Relaxed structures from a DFT study of Mg on Hf's site next to a vacancy of O in HfZrO4 (Pc); polar orthorhombic phase, Hf and Zr in alternate (001) planes, on the O site with 2 Hf at 2.04 to 2.13 Å and 1 Zr at 2.17 Å

They can include metastable forms, forms that only their symmetry keeps from distorting, and reference structures, such as a clean host or a free molecule. Many lattices were held, and may come from another functional. Learned potentials proposed many of the starting structures, and made any amorphous part.

A supercell with the defect (23 Hf, 1 Mg, 95 O and 24 Zr atoms), relaxed in r2SCAN:
143
Lattice="-5.2731 -10.1022 5.0861 -5.25 5.0511 -10.1482 5.2808 -5.0511 -10.1641" pbc="T T T"
Zr -0.117 -1.164 -17.777
O -1.418 -4.888 -16.485
O -1.38 0.189 -16.475
O -0.721 -2.214 -15.957
Hf -2.479 -6.273 -15.245
Hf 0.185 -3.88 -15.235
Hf -2.426 -1.175 -15.228
Mg -4.902 -9.127 -15.046
O -3.835 -5.253 -13.974
O -1.195 -4.857 -13.969
O -3.803 -0.182 -13.961
O -1.169 0.183 -13.958
O -1.915 -7.229 -13.449
O -4.553 -2.884 -13.438
O 0.725 -2.871 -13.437
O -1.919 -2.17 -13.415
O -4.532 -7.933 -13.329
Zr -2.787 -8.909 -12.672
Zr -5.392 -6.266 -12.68
Zr -0.137 -6.221 -12.711
Zr -2.767 -3.875 -12.695
Zr 2.524 -3.878 -12.722
Zr -0.134 -1.187 -12.689
Zr -2.77 1.193 -12.676
O 3.868 -4.855 -11.461
O -1.398 -9.913 -11.396
O -4.023 -5.242 -11.404
O 1.238 -5.204 -11.424
O -1.393 -4.852 -11.412
O -4.033 -0.196 -11.402
O -1.412 0.181 -11.401
O -4.035 -10.295 -11.346
O -5.982 -7.247 -10.855
O -0.715 -7.227 -10.895
O -3.343 -2.856 -10.879
O 2.037 -2.828 -10.898
O -5.98 -2.209 -10.877
O -0.683 -2.196 -10.87
O -3.331 -7.908 -10.821
O -3.323 2.159 -10.836
Hf 0.208 -8.88 -10.199
Hf -2.441 -6.217 -10.151
Hf 2.868 -6.175 -10.174
Hf 0.206 -3.878 -10.163
Hf -2.449 -1.179 -10.153
Hf -2.452 -11.275 -10.138
Hf -5.067 -8.916 -10.125
Hf -5.08 -3.887 -10.146
Hf -5.072 1.176 -10.141
O -1.177 -9.858 -8.894
O -3.815 -5.236 -8.882
O 1.452 -5.229 -8.9
O -6.452 -4.868 -8.879
O -1.164 -4.859 -8.894
O 4.083 -4.887 -8.892
O -3.826 -0.208 -8.883
O -6.455 0.179 -8.882
O -1.203 0.173 -8.88
O -3.794 -10.287 -8.829
O 0.716 -7.924 -8.372
O 3.348 -7.228 -8.364
O 0.771 -2.825 -8.412
O -1.917 -2.192 -8.356
O -1.866 -12.265 -8.316
O -4.535 -7.938 -8.302
O -7.181 -7.228 -8.342
O -1.931 -7.22 -8.342
O -4.558 -2.888 -8.344
O -7.208 -2.175 -8.344
O -4.569 2.152 -8.326
Zr -0.065 -11.202 -7.773
Zr 2.537 -3.891 -7.65
Zr -2.769 -8.913 -7.566
Zr 2.511 -8.887 -7.609
Zr -5.417 -6.219 -7.615
Zr -0.137 -6.243 -7.622
Zr -2.774 -3.872 -7.603
Zr -5.427 -1.198 -7.606
Zr -0.165 -1.196 -7.595
Zr -2.793 1.184 -7.613
Zr -8.101 -3.851 -7.533
O 1.185 -10.273 -6.363
O -4.092 -10.259 -6.282
O -1.393 -10.258 -6.313
O -9.224 -5.316 -6.306
O -4.025 -5.26 -6.322
O 1.237 -5.246 -6.339
O -1.393 -4.891 -6.33
O -6.653 -4.841 -6.313
O -4.059 -0.193 -6.323
O -1.415 0.181 -6.332
O -0.767 -7.348 -5.859
O -3.333 -7.946 -5.75
O 1.902 -7.904 -5.792
O -5.987 -7.232 -5.803
O -3.37 -2.853 -5.805
O -8.834 -2.774 -5.832
O 1.919 -2.84 -5.836
O -6.043 -2.234 -5.801
O -0.736 -2.222 -5.819
O -3.347 2.194 -5.776
Hf 0.178 -8.95 -5.06
Hf -7.726 -6.215 -5.062
Hf -2.452 -6.223 -5.071
Hf -5.086 -3.89 -5.068
Hf 0.207 -3.869 -5.076
Hf -2.456 -1.18 -5.071
Hf -2.639 -11.213 -4.963
Hf -5.141 -8.889 -5.048
O -1.244 -9.899 -3.816
O -3.816 -5.226 -3.81
O -6.455 -4.869 -3.796
O -1.178 -4.873 -3.823
O -3.837 -0.196 -3.815
O -1.196 0.187 -3.831
O -3.889 -10.238 -3.749
O -9.046 -5.303 -3.715
O -1.877 -12.299 -3.372
O -4.564 -7.902 -3.259
O -7.172 -7.257 -3.259
O -1.925 -7.207 -3.268
O -4.567 -2.873 -3.272
O 0.714 -2.858 -3.282
O -1.92 -2.171 -3.287
Zr -2.779 -8.874 -2.499
Zr -5.423 -6.22 -2.516
Zr -0.137 -6.228 -2.539
Zr -2.769 -3.846 -2.537
Zr -0.126 -1.138 -2.5
O -4.034 -5.22 -1.255
O -1.4 -4.862 -1.26
O -4.053 -10.289 -1.234
O -1.421 -9.918 -1.246
O -3.368 -7.887 -0.722
O -5.991 -7.228 -0.686
O -3.354 -2.819 -0.735
O -0.718 -2.2 -0.72
Hf -2.468 -11.265 0.017
Hf -5.102 -8.929 0
Hf -2.436 -6.225 -0.006
O -3.828 -5.213 1.242
O -3.839 -10.251 1.282
O -4.586 -7.906 1.777
